Relaxed surfaces of NbGe (Cmcm)

Miller indices refer to the conventional cell with roughly a = 3.5 Å, b = 10.1 Å, c = 3.8 Å. A slab's termination, or an adsorbate's site, needn't be the most stable one. Unless it was free, the lattice is the bulk crystal's, which may come from another functional.

A (010) slab (16 Ge and 16 Nb atoms), relaxed in r2SCAN:
32
Lattice="5.309 0 0 0.405 5.2935 0 0 0 31.6234" pbc="T T F"
Ge 1.011 3.4 6.974
Ge 3.469 0.757 7.287
Nb 0.82 0.752 7.531
Nb 3.665 3.411 7.531
Ge 4.669 1.88 9.481
Ge 2.16 4.456 9.486
Nb 1.992 1.796 9.952
Nb 4.81 4.513 9.957
Nb 4.766 1.968 12.093
Nb 2.442 4.717 12.104
Ge 2.115 2.063 12.561
Ge 5.078 4.612 12.572
Ge 0.628 0.799 14.268
Ge 3.706 3.229 14.259
Nb 3.263 0.585 14.724
Nb 1.072 3.441 14.744
Nb 3.727 3.441 16.843
Nb 0.608 0.585 16.863
Ge 3.282 0.799 17.319
Ge 1.052 3.229 17.328
Ge 4.77 2.063 19.025
Ge 2.423 4.612 19.014
Nb 2.111 1.968 19.493
Nb 5.096 4.717 19.483
Nb 4.646 1.796 21.635
Nb 2.156 4.513 21.63
Ge 2.015 1.88 22.105
Ge 4.815 4.456 22.101
Nb 3.475 0.752 24.056
Nb 1.011 3.411 24.056
Ge 0.815 0.757 24.3
Ge 3.666 3.4 24.612
